Relaxed structures: R-3m Sb2Te3(0001) on Fm-3m Rb2TeCl6(111)

3 cells of Sb2Te3(0001) on 1 of Rb2TeCl6(111), with [1-100] along [10-1]; the film is strained by −3.3% and −3.3% in the plane and +3.5% along its normal. The learned potential PET-MAD placed the film on the substrate, for up to three pairs of terminations. DFT then relaxed up to 6 Å on each side of the interface, with the rest of the substrate held and the rest of the film rigid, and the same atoms of each slab alone.

The interface (24 Cl, 8 Rb, 18 Sb and 31 Te atoms), relaxed in r2SCAN+rVV10:
81
Lattice="7.1728 0 0 -3.5864 6.2118 0 0 0 67.2" pbc="T T F"
Cl 1.83 1.064 7.145
Cl 3.591 4.108 7.135
Cl 5.35 1.055 7.151
Rb 0.004 4.142 7.416
Te 0.007 0.001 8.554
Cl 0.004 2.054 10.086
Rb 3.587 2.071 10.13
Cl -1.8 5.184 10.087
Cl 1.812 5.183 10.084
Rb 0 0 13.03
Cl -1.79 3.108 13.027
Cl 1.79 3.108 13.027
Cl 0 6.208 13.027
Te 3.586 2.071 14.494
Cl 1.79 1.033 15.96
Cl 5.383 1.033 15.96
Rb 0 4.141 15.958
Cl 3.586 4.145 15.96
Cl 0 2.067 18.883
Rb 3.586 2.071 18.886
Cl -1.796 5.178 18.883
Cl 1.796 5.178 18.883
Te 0 4.141 20.35
Rb 0 0 21.814
Cl 3.586 0.004 21.817
Cl 1.796 3.104 21.817
Cl 5.376 3.104 21.817
Cl 1.797 1.017 24.74
Cl 5.414 1.033 24.74
Rb 0.013 4.141 24.731
Cl 3.589 4.159 24.744
Te 0.016 0.001 26.279
Rb 3.603 2.069 27.359
Cl 0.03 2.111 27.687
Cl -1.753 5.15 27.691
Cl 1.775 5.174 27.697
Te 0.045 0.031 31.026
Te 0.046 4.171 31.01
Te 3.633 2.102 31.05
Sb 2.426 0.009 32.774
Sb -1.121 2.102 32.775
Sb 2.427 4.195 32.774
Te 4.829 0.034 34.815
Te 1.244 2.1 34.815
Te -2.347 4.172 34.815
Sb 0.05 0.03 36.853
Sb 3.637 2.101 36.853
Sb 0.05 4.171 36.853
Te 2.436 0.033 38.612
Te -1.15 2.103 38.612
Te 2.436 4.174 38.612
Te 4.828 0.033 41.745
Te 1.241 2.103 41.745
Te -2.345 4.174 41.745
Sb 0.048 0.031 43.502
Sb 3.634 2.102 43.502
Sb 0.048 4.173 43.502
Te 2.436 0.031 45.547
Te -1.15 2.102 45.547
Te 2.436 4.173 45.547
Sb 4.832 0.03 47.591
Sb 1.246 2.101 47.591
Sb -2.341 4.171 47.591
Te 0.045 0.033 49.35
Te 3.631 2.103 49.35
Te 0.045 4.174 49.35
Te 2.437 0.033 52.484
Te -1.149 2.103 52.484
Te 2.437 4.174 52.484
Sb 4.83 0.031 54.24
Sb 1.243 2.102 54.24
Sb -2.343 4.173 54.24
Te 0.045 0.031 56.277
Te 3.631 2.102 56.277
Te 0.045 4.173 56.277
Sb 2.442 0.029 58.319
Sb -1.144 2.1 58.319
Sb 2.442 4.17 58.319
Te 4.827 0.029 60.075
Te 1.241 2.099 60.075
Te -2.345 4.17 60.075

The strained slab of R-3m Sb2Te3(0001) alone (18 Sb and 27 Te atoms), relaxed in r2SCAN+rVV10:
45
Lattice="7.1728 0 0 -3.5864 6.2118 0 0 0 43.2" pbc="T T F"
Te 0.045 0.03 7.074
Te 3.631 2.101 7.074
Te 0.045 4.172 7.074
Sb 2.441 0.036 8.831
Sb -1.146 2.107 8.831
Sb 2.441 4.177 8.831
Te 4.828 0.034 10.87
Te 1.242 2.105 10.87
Te -2.345 4.176 10.87
Sb 0.05 0.032 12.904
Sb 3.637 2.103 12.904
Sb 0.05 4.173 12.904
Te 2.436 0.035 14.662
Te -1.15 2.105 14.662
Te 2.436 4.176 14.662
Te 4.828 0.035 17.796
Te 1.241 2.105 17.796
Te -2.345 4.176 17.796
Sb 0.048 0.033 19.553
Sb 3.634 2.104 19.553
Sb 0.048 4.174 19.553
Te 2.436 0.033 21.598
Te -1.15 2.104 21.598
Te 2.436 4.174 21.598
Sb 4.832 0.032 23.642
Sb 1.246 2.103 23.642
Sb -2.341 4.173 23.642
Te 0.045 0.035 25.401
Te 3.631 2.105 25.401
Te 0.045 4.176 25.401
Te 2.437 0.035 28.535
Te -1.15 2.105 28.535
Te 2.437 4.176 28.535
Sb 4.83 0.033 30.291
Sb 1.243 2.104 30.291
Sb -2.343 4.174 30.291
Te 0.045 0.033 32.328
Te 3.631 2.104 32.328
Te 0.045 4.174 32.328
Sb 2.442 0.031 34.37
Sb -1.144 2.102 34.37
Sb 2.442 4.172 34.37
Te 4.827 0.031 36.126
Te 1.241 2.101 36.126
Te -2.345 4.172 36.126
